Relaxed structures: Fm-3m Rh(111) on P63mc BeO(0001)A

4 cells of Rh(111) on 4 of BeO(0001)A, with [01-1] along [11-20]; the film is strained by +0.2% and +0.2% in the plane and +0.1% along its normal. The learned potential PET-MAD placed the film on the substrate, for up to three pairs of terminations. DFT then relaxed up to 6 Å on each side of the interface, with the rest of the substrate held and the rest of the film rigid, and the same atoms of each slab alone.

The strained slab of Fm-3m Rh(111) alone (Rh24), relaxed in r2SCAN+rVV10:
24
Lattice="5.3774 0 0 -2.6887 4.657 0 0 0 24" pbc="T T F"
Rh 1.348 0.778 6.601
Rh 4.035 0.778 6.6
Rh 0.003 3.106 6.601
Rh 2.692 3.108 6.601
Rh 0 1.555 8.736
Rh 2.69 1.555 8.736
Rh -1.343 3.884 8.736
Rh 1.345 3.883 8.737
Rh 0.001 0.004 10.899
Rh 2.689 0.004 10.899
Rh -1.343 2.332 10.899
Rh 1.345 2.333 10.899
Rh 1.346 0.781 13.1
Rh 4.034 0.781 13.1
Rh 0.001 3.11 13.1
Rh 2.69 3.11 13.1
Rh 0.003 1.554 15.264
Rh 2.692 1.554 15.264
Rh -1.341 3.882 15.264
Rh 1.347 3.882 15.264
Rh 0.004 0.003 17.4
Rh 2.693 0.003 17.4
Rh -1.34 2.332 17.4
Rh 1.348 2.332 17.4

The interface (Be36O36Rh24), relaxed in r2SCAN+rVV10:
96
Lattice="5.3774 0 0 -2.6887 4.657 0 0 0 44.8" pbc="T T F"
O 1.344 0.777 6.749
O -0.002 3.108 6.75
O 2.69 3.108 6.749
Be -1.345 3.884 7.153
Be 0.241 1.694 7.269
Be 2.448 1.693 7.267
Be 1.344 3.609 7.265
O -0.014 1.545 8.846
O 2.703 1.545 8.845
O 1.344 3.898 8.844
O -1.345 3.882 8.895
Be 1.344 0.745 9.403
Be 4.033 0.777 9.4
Be -0.028 3.122 9.403
Be 2.716 3.122 9.403
O 1.344 0.776 11.038
O 4.033 0.776 11.038
O 0 3.105 11.038
O 2.689 3.105 11.038
Be 0 1.552 11.571
Be 2.689 1.552 11.571
Be -1.344 3.881 11.571
Be 1.344 3.881 11.571
O 0 1.552 13.221
O 2.689 1.552 13.221
O -1.344 3.881 13.221
O 1.344 3.881 13.221
Be 1.344 0.776 13.754
Be 4.033 0.776 13.754
Be 0 3.105 13.754
Be 2.689 3.105 13.754
O 1.344 0.776 15.404
O 4.033 0.776 15.404
O 0 3.105 15.404
O 2.689 3.105 15.404
Be 0 1.552 15.937
Be 2.689 1.552 15.937
Be -1.344 3.881 15.937
Be 1.344 3.881 15.937
O 0 1.552 17.587
O 2.689 1.552 17.587
O -1.344 3.881 17.587
O 1.344 3.881 17.587
Be 1.344 0.776 18.12
Be 4.033 0.776 18.12
Be 0 3.105 18.12
Be 2.689 3.105 18.12
O 1.344 0.776 19.77
O 4.033 0.776 19.77
O 0 3.105 19.77
O 2.689 3.105 19.77
Be 0 1.552 20.303
Be 2.689 1.552 20.303
Be -1.344 3.881 20.303
Be 1.344 3.881 20.303
O 2.689 1.557 21.947
O -1.349 3.878 21.946
O 1.348 3.878 21.946
O 0 1.552 21.954
Be 1.355 0.769 22.478
Be 4.022 0.769 22.478
Be 0 3.117 22.478
Be 2.688 3.104 22.505
O 1.364 0.764 24.116
O 4.013 0.765 24.115
O -0.001 3.126 24.115
O 2.688 3.105 24.186
Be 0 1.552 24.542
Be 2.689 1.533 24.714
Be -1.328 3.89 24.715
Be 1.326 3.891 24.712
O -0.002 1.552 26.075
Rh 0.007 4.651 27.134
Rh 1.418 2.366 27.193
Rh 3.96 2.369 27.193
Rh 2.692 4.573 27.193
Rh 1.347 0.773 29.4
Rh 4.025 0.774 29.394
Rh -0.003 3.11 29.394
Rh 2.686 3.105 29.376
Rh 2.688 1.548 31.568
Rh -0.002 1.552 31.557
Rh -1.343 3.882 31.568
Rh 1.342 3.881 31.565
Rh 2.687 0 33.754
Rh 5.376 0 33.754
Rh 1.343 2.328 33.754
Rh 4.032 2.328 33.754
Rh 1.345 0.772 35.919
Rh 4.034 0.772 35.919
Rh 0 3.1 35.919
Rh 2.689 3.1 35.919
Rh 0.001 1.55 38.054
Rh 2.69 1.55 38.054
Rh -1.343 3.878 38.054
Rh 1.346 3.878 38.054
